Relaxed structures from a DFT study of Mo on Si's site at the Si core of the basal 90° Shockley partial in SiC (P63mc)

They can include metastable forms and reference structures, such as a clean host or a free molecule. Learned potentials proposed many of the starting structures, and made any amorphous part.

The defect in the perfect supercell (C448MoSi447, charge +1, net moment 1 μB), relaxed in r2SCAN:
896
Lattice="18.6574 -20.1532 -1.5388 18.6574 20.1532 1.5388 0 0 12.3107" pbc="T T T"
Si 17.749 -17.614 0.029
C 17.762 -15.73 0.007
Si 15.983 -15.107 0.003
Si 21.325 -15.113 0.003
C 15.989 -13.224 0.001
C 21.322 -13.229 0
Si 14.211 -12.592 0
Si 19.545 -12.594 0
Si 24.878 -12.595 0
C 14.214 -10.7 0
C 19.546 -10.702 0
C 24.876 -10.702 0
Si 10.661 -10.077 0
Si 15.991 -10.076 0
Si 21.323 -10.077 0
Si 26.654 -10.078 0
C 10.662 -8.189 0
C 15.992 -8.189 0
C 21.323 -8.19 0
C 26.653 -8.189 0
Si 7.111 -7.561 0
Si 12.439 -7.558 0
Si 17.769 -7.557 0
Si 23.099 -7.558 0
Si 28.429 -7.559 0
C 7.112 -5.665 0
C 12.44 -5.663 0
C 17.77 -5.664 0
C 23.099 -5.664 0
C 28.429 -5.664 0
Si 5.338 -5.045 0
Si 10.665 -5.04 0
Si 15.993 -5.039 0
Si 21.322 -5.04 0
Si 26.651 -5.04 0
Si 31.979 -5.042 0
C 5.337 -3.154 0
C 10.665 -3.151 0
C 15.993 -3.151 0
C 21.322 -3.151 0
C 26.651 -3.151 0
C 31.98 -3.149 0
Si 3.566 -2.527 0
Si 8.891 -2.521 0
Si 14.218 -2.52 0
Si 19.546 -2.52 0
Si 24.873 -2.52 0
Si 30.199 -2.52 0
C 3.569 -0.628 0
C 8.89 -0.626 0
C 14.217 -0.625 0
C 19.546 -0.625 0
C 24.873 -0.625 0
C 30.198 -0.625 0
C 35.4 -0.638 -0.002
Si 5.352 -0.001 0
Si 10.668 -0.001 0
Si 15.994 -0.001 0
Si 21.321 -0.001 0
Si 26.648 -0.001 0
Si 31.967 0.002 0
C 18.658 -18.266 1.544
Si 20.438 -17.631 1.544
C 15.098 -15.736 1.542
C 20.433 -15.74 1.539
Si 18.657 -15.108 1.544
C 13.324 -13.226 1.539
C 18.657 -13.225 1.54
C 23.988 -13.227 1.539
Si 16.879 -12.593 1.54
Si 22.212 -12.595 1.539
C 11.549 -10.701 1.539
C 16.88 -10.701 1.539
C 22.211 -10.702 1.539
Si 13.326 -10.076 1.539
Si 18.657 -10.076 1.539
Si 23.988 -10.077 1.539
C 7.997 -8.19 1.539
C 13.327 -8.189 1.539
C 18.658 -8.189 1.539
C 23.987 -8.19 1.539
C 29.318 -8.189 1.539
Si 9.775 -7.559 1.539
Si 15.104 -7.557 1.539
Si 20.434 -7.558 1.539
Si 25.764 -7.558 1.539
C 9.776 -5.664 1.539
C 15.105 -5.663 1.539
C 20.434 -5.664 1.539
C 25.764 -5.664 1.539
C 31.094 -5.663 1.539
Si 8.001 -5.042 1.539
Si 13.329 -5.04 1.539
Si 18.658 -5.039 1.539
Si 23.986 -5.04 1.539
Si 29.315 -5.041 1.539
C 8.001 -3.152 1.539
C 13.329 -3.151 1.539
C 18.658 -3.151 1.539
C 23.986 -3.151 1.539
C 29.315 -3.151 1.539
Si 6.228 -2.522 1.54
Si 11.554 -2.52 1.539
Si 16.882 -2.52 1.539
Si 22.21 -2.52 1.539
Si 27.536 -2.52 1.539
Si 32.858 -2.521 1.543
C 6.229 -0.626 1.54
C 11.554 -0.625 1.539
C 16.881 -0.625 1.539
C 22.21 -0.625 1.539
C 27.537 -0.625 1.539
C 32.844 -0.625 1.549
Si 8.007 -0.001 1.539
Si 13.331 -0.001 1.539
Si 18.658 -0.001 1.539
Si 23.985 -0.001 1.539
Si 29.309 0 1.54
C 2.671 1.889 1.541
C 8.001 1.887 1.539
C 13.329 1.887 1.539
C 18.658 1.887 1.539
C 23.986 1.887 1.539
C 29.314 1.888 1.539
C 34.638 1.892 1.546
Si 4.455 2.525 1.54
Si 9.779 2.519 1.539
Si 15.106 2.519 1.539
Si 20.434 2.518 1.539
Si 25.761 2.519 1.539
Si 31.087 2.521 1.54
C 4.444 4.415 1.539
C 9.775 4.413 1.539
C 15.104 4.414 1.539
C 20.434 4.413 1.539
C 25.763 4.413 1.539
C 31.093 4.414 1.539
Si 8 5.039 1.539
Si 13.328 5.037 1.539
Si 18.657 5.036 1.539
Si 23.986 5.037 1.539
Si 29.314 5.039 1.539
C 7.997 6.926 1.539
C 13.327 6.926 1.539
C 18.657 6.926 1.539
C 23.987 6.926 1.539
C 29.317 6.926 1.539
Si 11.551 7.557 1.539
Si 16.881 7.556 1.539
Si 22.211 7.555 1.539
Si 27.54 7.557 1.539
C 11.55 9.452 1.539
C 16.88 9.452 1.539
C 22.211 9.451 1.539
C 27.542 9.451 1.539
Si 13.326 10.074 1.539
Si 18.657 10.072 1.539
Si 23.989 10.072 1.539
C 13.326 11.964 1.539
C 18.657 11.964 1.539
C 23.99 11.962 1.539
Si 15.101 12.592 1.539
Si 20.435 12.591 1.539
C 15.101 14.49 1.539
C 20.435 14.493 1.539
Si 18.657 15.109 1.539
C 18.658 17.034 1.539
Si 16.85 17.603 1.539
Mo 18.645 20.08 1.541
Si 18.651 -20.147 1.575
C 0.97 -0.671 1.631
Si 2.725 0.008 1.556
Si 34.601 0.011 1.577
Si 17.764 -17.629 3.085
C 17.767 -15.739 3.079
Si 15.988 -15.111 3.079
Si 21.325 -15.114 3.079
C 15.991 -13.226 3.078
C 21.323 -13.228 3.078
Si 14.213 -12.593 3.078
Si 19.547 -12.593 3.079
Si 24.878 -12.595 3.078
C 14.215 -10.701 3.078
C 19.546 -10.701 3.078
C 24.876 -10.702 3.078
Si 10.661 -10.077 3.078
Si 15.991 -10.076 3.078
Si 21.323 -10.077 3.078
Si 26.653 -10.078 3.078
C 10.662 -8.189 3.078
C 15.992 -8.189 3.078
C 21.323 -8.19 3.078
C 26.653 -8.19 3.078
Si 7.11 -7.56 3.078
Si 12.44 -7.558 3.078
Si 17.769 -7.557 3.078
Si 23.099 -7.558 3.078
Si 28.429 -7.559 3.078
C 7.111 -5.665 3.078
C 12.44 -5.663 3.078
C 17.77 -5.664 3.078
C 23.099 -5.664 3.078
C 28.428 -5.664 3.078
Si 5.337 -5.044 3.079
Si 10.665 -5.04 3.078
Si 15.993 -5.039 3.078
Si 21.322 -5.04 3.078
Si 26.651 -5.04 3.078
Si 31.979 -5.043 3.079
C 5.339 -3.154 3.079
C 10.665 -3.151 3.078
C 15.994 -3.151 3.078
C 21.322 -3.151 3.078
C 26.651 -3.151 3.078
C 31.979 -3.152 3.08
Si 3.568 -2.525 3.083
Si 8.891 -2.521 3.078
Si 14.218 -2.52 3.078
Si 19.546 -2.52 3.078
Si 24.873 -2.52 3.078
Si 30.199 -2.521 3.079
C 3.581 -0.628 3.091
C 8.891 -0.626 3.078
C 14.217 -0.625 3.078
C 19.545 -0.625 3.078
C 24.873 -0.625 3.078
C 30.195 -0.625 3.081
C 35.537 -0.628 3.079
Si 5.354 0 3.084
Si 10.668 -0.001 3.078
Si 15.994 -0.001 3.078
Si 21.321 -0.001 3.078
Si 26.648 -0.001 3.078
Si 31.963 0.002 3.088
C 5.337 1.888 3.079
C 10.665 1.887 3.078
C 15.993 1.887 3.078
C 21.322 1.887 3.078
C 26.65 1.887 3.078
C 31.976 1.889 3.081
Si 7.116 2.521 3.079
Si 12.442 2.519 3.078
Si 17.77 2.518 3.078
Si 23.097 2.518 3.078
Si 28.424 2.52 3.078
Si 33.746 2.527 3.087
C 7.11 4.414 3.078
C 12.44 4.413 3.078
C 17.769 4.413 3.078
C 23.098 4.413 3.078
C 28.428 4.414 3.078
Si 5.335 5.04 3.079
Si 10.664 5.037 3.078
Si 15.993 5.037 3.078
Si 21.322 5.036 3.078
Si 26.65 5.037 3.078
Si 31.977 5.041 3.079
C 10.662 6.926 3.078
C 15.992 6.926 3.078
C 21.322 6.926 3.078
C 26.652 6.926 3.078
Si 8.886 7.557 3.078
Si 14.216 7.556 3.078
Si 19.546 7.555 3.078
Si 24.875 7.556 3.078
Si 30.204 7.559 3.078
C 8.884 9.451 3.078
C 14.215 9.452 3.078
C 19.546 9.452 3.078
C 24.877 9.451 3.078
Si 10.661 10.075 3.078
Si 15.992 10.073 3.078
Si 21.323 10.073 3.078
Si 26.654 10.074 3.078
C 15.992 11.965 3.078
C 21.324 11.964 3.077
Si 12.436 12.594 3.078
Si 17.768 12.591 3.077
Si 23.103 12.59 3.078
C 17.768 14.493 3.077
C 23.105 14.486 3.078
Si 15.986 15.104 3.08
Si 21.332 15.101 3.08
C 15.984 17 3.083
C 21.337 16.992 3.081
Si 19.566 17.591 3.108
Si 18.654 -20.152 4.617
C 18.657 -18.266 4.617
Si 20.437 -17.633 4.617
C 15.1 -15.738 4.617
C 20.434 -15.741 4.617
Si 18.658 -15.112 4.617
C 13.325 -13.226 4.617
C 18.657 -13.227 4.617
C 23.988 -13.228 4.617
Si 16.88 -12.593 4.617
Si 22.213 -12.595 4.617
C 11.55 -10.701 4.617
C 16.88 -10.701 4.617
C 22.211 -10.702 4.617
Si 13.326 -10.076 4.617
Si 18.657 -10.076 4.617
Si 23.988 -10.077 4.617
C 7.997 -8.19 4.617
C 13.327 -8.189 4.617
C 18.657 -8.189 4.617
C 23.987 -8.19 4.617
C 29.318 -8.19 4.617
Si 9.775 -7.559 4.617
Si 15.104 -7.557 4.617
Si 20.434 -7.557 4.617
Si 25.764 -7.559 4.617
C 9.776 -5.664 4.617
C 15.105 -5.663 4.617
C 20.434 -5.664 4.617
C 25.764 -5.664 4.617
C 31.093 -5.664 4.617
Si 8.001 -5.041 4.617
Si 13.329 -5.04 4.617
Si 18.658 -5.039 4.617
Si 23.986 -5.04 4.617
Si 29.315 -5.041 4.617
C 8.002 -3.152 4.617
C 13.329 -3.151 4.617
C 18.658 -3.151 4.617
C 23.986 -3.151 4.616
C 29.315 -3.152 4.617
Si 6.229 -2.522 4.618
Si 11.555 -2.52 4.617
Si 16.882 -2.52 4.617
Si 22.209 -2.52 4.616
Si 27.536 -2.52 4.617
Si 32.866 -2.522 4.618
C 0.894 -0.629 4.627
C 6.232 -0.626 4.621
C 11.554 -0.625 4.617
C 16.881 -0.625 4.617
C 22.209 -0.625 4.616
C 27.535 -0.625 4.618
C 32.868 -0.625 4.617
Si 2.677 -0.001 4.621
Si 8.008 -0.001 4.619
Si 13.331 -0.001 4.617
Si 18.658 -0.001 4.617
Si 23.984 -0.001 4.616
Si 29.308 0 4.619
Si 34.64 0.001 4.624
C 2.668 1.886 4.617
C 8.001 1.887 4.617
C 13.329 1.888 4.617
C 18.658 1.887 4.617
C 23.986 1.887 4.616
C 29.313 1.888 4.618
C 34.646 1.888 4.618
Si 4.449 2.52 4.617
Si 9.779 2.519 4.617
Si 15.106 2.519 4.617
Si 20.434 2.518 4.617
Si 25.761 2.519 4.617
Si 31.086 2.522 4.619
C 4.443 4.413 4.617
C 9.775 4.414 4.617
C 15.105 4.413 4.617
C 20.434 4.413 4.617
C 25.763 4.413 4.617
C 31.091 4.415 4.618
Si 7.999 5.038 4.617
Si 13.328 5.037 4.617
Si 18.657 5.036 4.617
Si 23.986 5.037 4.617
Si 29.313 5.039 4.617
C 7.997 6.926 4.617
C 13.327 6.926 4.617
C 18.657 6.926 4.616
C 23.987 6.926 4.617
C 29.317 6.927 4.617
Si 11.551 7.557 4.617
Si 16.881 7.555 4.617
Si 22.21 7.555 4.616
Si 27.54 7.557 4.617
C 11.55 9.451 4.617
C 16.88 9.452 4.617
C 22.211 9.451 4.616
C 27.542 9.452 4.617
Si 13.326 10.074 4.617
Si 18.657 10.072 4.617
Si 23.989 10.073 4.617
C 13.326 11.964 4.617
C 18.657 11.964 4.616
C 23.99 11.963 4.617
Si 15.101 12.591 4.617
Si 20.436 12.59 4.617
C 15.101 14.489 4.618
C 20.435 14.487 4.617
Si 18.657 15.1 4.622
C 18.654 16.99 4.626
Si 16.877 17.626 4.621
Si 17.764 -17.629 6.149
C 17.767 -15.739 6.155
Si 15.988 -15.111 6.154
Si 21.325 -15.114 6.154
C 15.991 -13.226 6.155
C 21.323 -13.228 6.156
Si 14.213 -12.594 6.155
Si 19.546 -12.593 6.155
Si 24.878 -12.595 6.155
C 14.215 -10.701 6.156
C 19.546 -10.701 6.155
C 24.876 -10.702 6.155
Si 10.661 -10.077 6.155
Si 15.992 -10.076 6.155
Si 21.323 -10.077 6.155
Si 26.653 -10.078 6.155
C 10.662 -8.189 6.155
C 15.993 -8.189 6.155
C 21.323 -8.19 6.155
C 26.652 -8.19 6.155
Si 7.11 -7.56 6.155
Si 12.439 -7.558 6.155
Si 17.769 -7.557 6.155
Si 23.099 -7.558 6.155
Si 28.428 -7.559 6.155
C 7.11 -5.664 6.155
C 12.441 -5.664 6.155
C 17.77 -5.664 6.155
C 23.099 -5.664 6.155
C 28.428 -5.664 6.155
Si 5.335 -5.042 6.155
Si 10.665 -5.04 6.155
Si 15.993 -5.039 6.155
Si 21.322 -5.04 6.155
Si 26.65 -5.04 6.155
Si 31.98 -5.042 6.155
C 5.335 -3.152 6.155
C 10.666 -3.152 6.155
C 15.994 -3.151 6.155
C 21.322 -3.151 6.155
C 26.65 -3.152 6.155
C 31.981 -3.151 6.155
Si 3.562 -2.523 6.155
Si 8.892 -2.521 6.155
Si 14.218 -2.52 6.156
Si 19.546 -2.52 6.155
Si 24.873 -2.52 6.155
Si 30.201 -2.521 6.155
C 3.561 -0.627 6.156
C 8.893 -0.626 6.156
C 14.217 -0.625 6.155
C 19.545 -0.625 6.155
C 24.872 -0.626 6.155
C 30.202 -0.625 6.155
C 35.537 -0.626 6.155
Si 5.342 -0.001 6.155
Si 10.669 -0.001 6.155
Si 15.994 -0.001 6.155
Si 21.321 -0.001 6.155
Si 26.646 -0.001 6.155
Si 31.975 0 6.155
C 5.334 1.887 6.155
C 10.665 1.888 6.155
C 15.993 1.887 6.155
C 21.322 1.887 6.155
C 26.649 1.888 6.155
C 31.979 1.888 6.155
Si 7.114 2.519 6.155
Si 12.442 2.519 6.155
Si 17.77 2.518 6.155
Si 23.097 2.518 6.155
Si 28.423 2.52 6.155
Si 33.753 2.523 6.156
C 7.109 4.413 6.155
C 12.44 4.413 6.155
C 17.769 4.413 6.155
C 23.098 4.413 6.155
C 28.427 4.414 6.155
Si 5.334 5.038 6.155
Si 10.664 5.037 6.155
Si 15.993 5.036 6.155
Si 21.322 5.036 6.155
Si 26.649 5.038 6.155
Si 31.979 5.041 6.156
C 10.662 6.926 6.155
C 15.992 6.926 6.155
C 21.322 6.926 6.155
C 26.652 6.926 6.155
Si 8.886 7.557 6.155
Si 14.215 7.556 6.155
Si 19.546 7.555 6.155
Si 24.875 7.556 6.155
Si 30.205 7.559 6.156
C 8.884 9.451 6.155
C 14.215 9.451 6.155
C 19.546 9.451 6.155
C 24.877 9.451 6.156
Si 10.661 10.075 6.155
Si 15.991 10.072 6.156
Si 21.323 10.072 6.155
Si 26.654 10.075 6.156
C 15.991 11.963 6.156
C 21.324 11.963 6.156
Si 12.436 12.593 6.156
Si 17.767 12.589 6.157
Si 23.102 12.592 6.156
C 17.766 14.485 6.157
C 23.102 14.489 6.155
Si 15.989 15.109 6.157
Si 21.326 15.109 6.156
C 15.989 17.001 6.156
C 21.326 17.001 6.156
Si 19.55 17.626 6.161
Si 18.651 -20.147 7.659
C 18.658 -18.266 7.691
Si 20.438 -17.631 7.69
C 15.098 -15.736 7.692
C 20.433 -15.741 7.694
Si 18.657 -15.109 7.69
C 13.324 -13.226 7.694
C 18.657 -13.225 7.694
C 23.988 -13.227 7.694
Si 16.879 -12.593 7.694
Si 22.212 -12.595 7.694
C 11.549 -10.701 7.694
C 16.88 -10.701 7.694
C 22.211 -10.702 7.695
Si 13.326 -10.076 7.694
Si 18.657 -10.076 7.694
Si 23.988 -10.077 7.694
C 7.997 -8.19 7.694
C 13.327 -8.189 7.694
C 18.657 -8.189 7.694
C 23.987 -8.19 7.694
C 29.318 -8.19 7.694
Si 9.775 -7.559 7.694
Si 15.104 -7.557 7.694
Si 20.434 -7.558 7.694
Si 25.764 -7.559 7.694
C 9.776 -5.664 7.694
C 15.105 -5.663 7.694
C 20.434 -5.664 7.694
C 25.764 -5.664 7.694
C 31.093 -5.664 7.694
Si 8.001 -5.041 7.694
Si 13.329 -5.04 7.694
Si 18.658 -5.039 7.694
Si 23.986 -5.04 7.694
Si 29.315 -5.041 7.694
C 8.002 -3.152 7.694
C 13.329 -3.151 7.694
C 18.658 -3.151 7.694
C 23.986 -3.152 7.694
C 29.315 -3.152 7.693
Si 6.229 -2.522 7.693
Si 11.555 -2.52 7.694
Si 16.882 -2.52 7.694
Si 22.209 -2.52 7.694
Si 27.536 -2.52 7.694
Si 32.866 -2.522 7.693
C 0.894 -0.629 7.684
C 6.231 -0.627 7.691
C 11.554 -0.625 7.694
C 16.881 -0.625 7.694
C 22.209 -0.625 7.694
C 27.535 -0.625 7.693
C 32.868 -0.625 7.693
Si 2.677 -0.001 7.69
Si 8.008 -0.001 7.693
Si 13.331 -0.001 7.694
Si 18.658 -0.001 7.694
Si 23.984 -0.001 7.694
Si 29.308 0 7.692
Si 34.64 0.001 7.687
C 2.668 1.886 7.694
C 8 1.887 7.694
C 13.329 1.888 7.694
C 18.658 1.887 7.694
C 23.986 1.887 7.694
C 29.313 1.888 7.693
C 34.646 1.888 7.693
Si 4.449 2.52 7.694
Si 9.778 2.519 7.694
Si 15.106 2.519 7.694
Si 20.434 2.518 7.694
Si 25.761 2.519 7.694
Si 31.086 2.522 7.692
C 4.443 4.413 7.694
C 9.775 4.413 7.694
C 15.104 4.413 7.694
C 20.434 4.413 7.694
C 25.763 4.413 7.694
C 31.091 4.415 7.694
Si 7.999 5.038 7.694
Si 13.328 5.037 7.694
Si 18.657 5.036 7.694
Si 23.986 5.037 7.694
Si 29.313 5.039 7.694
C 7.997 6.926 7.694
C 13.327 6.926 7.694
C 18.657 6.926 7.694
C 23.987 6.926 7.694
C 29.317 6.927 7.694
Si 11.551 7.556 7.694
Si 16.881 7.555 7.694
Si 22.21 7.555 7.694
Si 27.54 7.557 7.694
C 11.55 9.451 7.694
C 16.88 9.451 7.694
C 22.211 9.451 7.694
C 27.542 9.452 7.694
Si 13.326 10.073 7.694
Si 18.657 10.072 7.694
Si 23.989 10.073 7.694
C 13.326 11.963 7.694
C 18.658 11.962 7.694
C 23.989 11.963 7.694
Si 15.101 12.592 7.694
Si 20.435 12.591 7.694
C 15.101 14.489 7.694
C 20.435 14.488 7.694
Si 18.657 15.106 7.694
C 18.657 16.999 7.694
Si 16.879 17.63 7.694
Si 17.75 -17.615 9.206
C 17.762 -15.731 9.228
Si 15.983 -15.108 9.231
Si 21.325 -15.113 9.23
C 15.989 -13.225 9.233
C 21.322 -13.229 9.234
Si 14.211 -12.593 9.233
Si 19.545 -12.594 9.233
Si 24.878 -12.595 9.233
C 14.214 -10.7 9.233
C 19.545 -10.702 9.233
C 24.876 -10.702 9.233
Si 10.661 -10.077 9.233
Si 15.991 -10.076 9.233
Si 21.323 -10.077 9.233
Si 26.654 -10.078 9.233
C 10.662 -8.189 9.233
C 15.992 -8.189 9.233
C 21.323 -8.19 9.233
C 26.653 -8.19 9.233
Si 7.11 -7.56 9.233
Si 12.439 -7.558 9.233
Si 17.769 -7.557 9.233
Si 23.099 -7.558 9.233
Si 28.429 -7.559 9.233
C 7.111 -5.665 9.233
C 12.44 -5.663 9.233
C 17.77 -5.664 9.233
C 23.099 -5.664 9.233
C 28.428 -5.664 9.233
Si 5.337 -5.044 9.232
Si 10.665 -5.04 9.233
Si 15.993 -5.039 9.233
Si 21.322 -5.039 9.233
Si 26.651 -5.04 9.233
Si 31.979 -5.042 9.232
C 5.339 -3.154 9.232
C 10.665 -3.151 9.233
C 15.994 -3.151 9.233
C 21.322 -3.151 9.233
C 26.651 -3.151 9.233
C 31.979 -3.152 9.231
Si 3.568 -2.526 9.228
Si 8.891 -2.521 9.233
Si 14.218 -2.52 9.233
Si 19.546 -2.52 9.233
Si 24.873 -2.52 9.233
Si 30.199 -2.521 9.231
C 3.58 -0.629 9.22
C 8.891 -0.626 9.233
C 14.217 -0.625 9.233
C 19.545 -0.625 9.233
C 24.873 -0.625 9.233
C 30.195 -0.625 9.229
C 35.537 -0.628 9.23
Si 5.354 0 9.227
Si 10.668 -0.001 9.233
Si 15.994 -0.001 9.233
Si 21.321 -0.001 9.233
Si 26.648 -0.001 9.233
Si 31.962 0.002 9.222
C 5.336 1.887 9.232
C 10.665 1.887 9.233
C 15.993 1.887 9.233
C 21.322 1.887 9.233
C 26.65 1.887 9.233
C 31.976 1.889 9.23
Si 7.116 2.52 9.232
Si 12.442 2.519 9.233
Si 17.77 2.518 9.233
Si 23.097 2.518 9.233
Si 28.424 2.52 9.233
Si 33.747 2.527 9.225
C 7.11 4.414 9.233
C 12.44 4.413 9.233
C 17.769 4.413 9.233
C 23.099 4.413 9.233
C 28.428 4.414 9.233
Si 5.335 5.039 9.232
Si 10.664 5.037 9.233
Si 15.993 5.036 9.233
Si 21.322 5.036 9.233
Si 26.65 5.037 9.233
Si 31.977 5.041 9.232
C 10.662 6.926 9.233
C 15.992 6.926 9.233
C 21.322 6.926 9.233
C 26.652 6.926 9.233
Si 8.886 7.557 9.233
Si 14.215 7.556 9.233
Si 19.546 7.555 9.233
Si 24.875 7.556 9.233
Si 30.204 7.559 9.233
C 8.884 9.451 9.233
C 14.215 9.451 9.233
C 19.546 9.451 9.233
C 24.877 9.451 9.233
Si 10.661 10.075 9.233
Si 15.991 10.072 9.233
Si 21.323 10.072 9.233
Si 26.654 10.074 9.233
C 15.991 11.963 9.233
C 21.324 11.963 9.233
Si 12.436 12.593 9.233
Si 17.767 12.589 9.232
Si 23.102 12.592 9.233
C 17.766 14.485 9.231
C 23.102 14.489 9.233
Si 15.989 15.109 9.232
Si 21.326 15.108 9.232
C 15.989 17.001 9.232
C 21.326 17.001 9.233
Si 19.55 17.625 9.227
C 0.967 -0.675 10.68
Si 34.6 0.012 10.732
C 18.63 -18.212 10.775
Si 20.455 -17.629 10.772
C 15.101 -15.738 10.772
C 20.432 -15.741 10.772
Si 18.652 -15.113 10.773
C 13.325 -13.226 10.772
C 18.656 -13.229 10.772
C 23.988 -13.227 10.772
Si 16.878 -12.593 10.772
Si 22.212 -12.595 10.772
C 11.549 -10.701 10.772
C 16.88 -10.701 10.772
C 22.211 -10.702 10.772
Si 13.326 -10.076 10.772
Si 18.657 -10.076 10.772
Si 23.988 -10.077 10.772
C 7.998 -8.19 10.772
C 13.327 -8.189 10.772
C 18.657 -8.189 10.772
C 23.988 -8.19 10.772
C 29.318 -8.189 10.772
Si 9.775 -7.559 10.772
Si 15.104 -7.557 10.772
Si 20.434 -7.558 10.772
Si 25.764 -7.558 10.772
C 9.776 -5.664 10.772
C 15.105 -5.663 10.772
C 20.434 -5.664 10.772
C 25.764 -5.664 10.772
C 31.094 -5.663 10.772
Si 8.001 -5.042 10.772
Si 13.329 -5.04 10.772
Si 18.658 -5.039 10.772
Si 23.986 -5.04 10.772
Si 29.315 -5.041 10.772
C 8.001 -3.152 10.772
C 13.329 -3.151 10.772
C 18.658 -3.151 10.772
C 23.986 -3.151 10.772
C 29.315 -3.151 10.771
Si 6.228 -2.522 10.771
Si 11.554 -2.52 10.772
Si 16.882 -2.52 10.772
Si 22.21 -2.52 10.772
Si 27.536 -2.52 10.772
Si 32.858 -2.521 10.768
C 6.229 -0.626 10.77
C 11.554 -0.625 10.772
C 16.881 -0.625 10.772
C 22.21 -0.625 10.772
C 27.537 -0.625 10.772
C 32.844 -0.625 10.761
Si 2.722 0.007 10.755
Si 8.007 -0.001 10.771
Si 13.331 -0.001 10.772
Si 18.658 -0.001 10.772
Si 23.985 -0.001 10.772
Si 29.309 0 10.771
C 2.67 1.888 10.77
C 8.001 1.887 10.772
C 13.329 1.887 10.772
C 18.658 1.887 10.772
C 23.986 1.887 10.772
C 29.314 1.888 10.772
C 34.638 1.893 10.765
Si 4.455 2.524 10.771
Si 9.779 2.519 10.772
Si 15.106 2.518 10.772
Si 20.434 2.518 10.772
Si 25.761 2.519 10.772
Si 31.087 2.522 10.771
C 4.444 4.414 10.772
C 9.775 4.413 10.772
C 15.104 4.414 10.772
C 20.434 4.413 10.772
C 25.763 4.413 10.772
C 31.093 4.414 10.772
Si 8 5.038 10.772
Si 13.328 5.037 10.772
Si 18.657 5.036 10.772
Si 23.986 5.037 10.772
Si 29.314 5.039 10.772
C 7.997 6.926 10.772
C 13.327 6.926 10.772
C 18.657 6.926 10.772
C 23.987 6.926 10.772
C 29.317 6.926 10.772
Si 11.551 7.557 10.772
Si 16.881 7.555 10.772
Si 22.211 7.556 10.772
Si 27.54 7.557 10.772
C 11.55 9.451 10.772
C 16.88 9.451 10.772
C 22.211 9.451 10.772
C 27.542 9.451 10.772
Si 13.326 10.074 10.772
Si 18.657 10.072 10.772
Si 23.989 10.073 10.772
C 13.326 11.964 10.772
C 18.657 11.964 10.772
C 23.99 11.962 10.771
Si 15.101 12.591 10.771
Si 20.436 12.59 10.771
C 15.101 14.489 10.771
C 20.436 14.487 10.771
Si 18.657 15.099 10.766
C 18.654 16.989 10.762
Si 16.878 17.626 10.767
C 5.336 1.888 12.311
C 10.665 1.887 12.311
C 15.993 1.887 12.311
C 21.322 1.887 12.311
C 26.65 1.887 12.311
C 31.979 1.889 12.311
Si 7.116 2.521 12.311
Si 12.442 2.519 12.311
Si 17.77 2.518 12.311
Si 23.098 2.518 12.311
Si 28.425 2.52 12.311
Si 33.749 2.525 12.311
C 7.11 4.414 12.311
C 12.44 4.413 12.311
C 17.769 4.413 12.311
C 23.099 4.413 12.311
C 28.428 4.414 12.311
Si 5.335 5.04 12.311
Si 10.664 5.037 12.311
Si 15.993 5.037 12.311
Si 21.322 5.036 12.311
Si 26.65 5.037 12.311
Si 31.978 5.041 12.311
C 10.662 6.926 12.311
C 15.992 6.926 12.311
C 21.322 6.926 12.311
C 26.652 6.926 12.311
Si 8.886 7.557 12.311
Si 14.216 7.556 12.311
Si 19.546 7.555 12.311
Si 24.875 7.556 12.311
Si 30.204 7.558 12.311
C 8.884 9.452 12.311
C 14.215 9.452 12.311
C 19.546 9.452 12.311
C 24.877 9.451 12.311
Si 10.661 10.075 12.311
Si 15.992 10.073 12.311
Si 21.323 10.073 12.311
Si 26.654 10.074 12.311
C 15.992 11.965 12.311
C 21.324 11.964 12.311
Si 12.436 12.594 12.311
Si 17.768 12.591 12.311
Si 23.104 12.589 12.311
C 17.768 14.493 12.311
C 23.105 14.485 12.311
Si 15.986 15.105 12.309
Si 21.332 15.1 12.308
C 15.984 17.001 12.305
C 21.338 16.99 12.308
Si 19.567 17.59 12.28
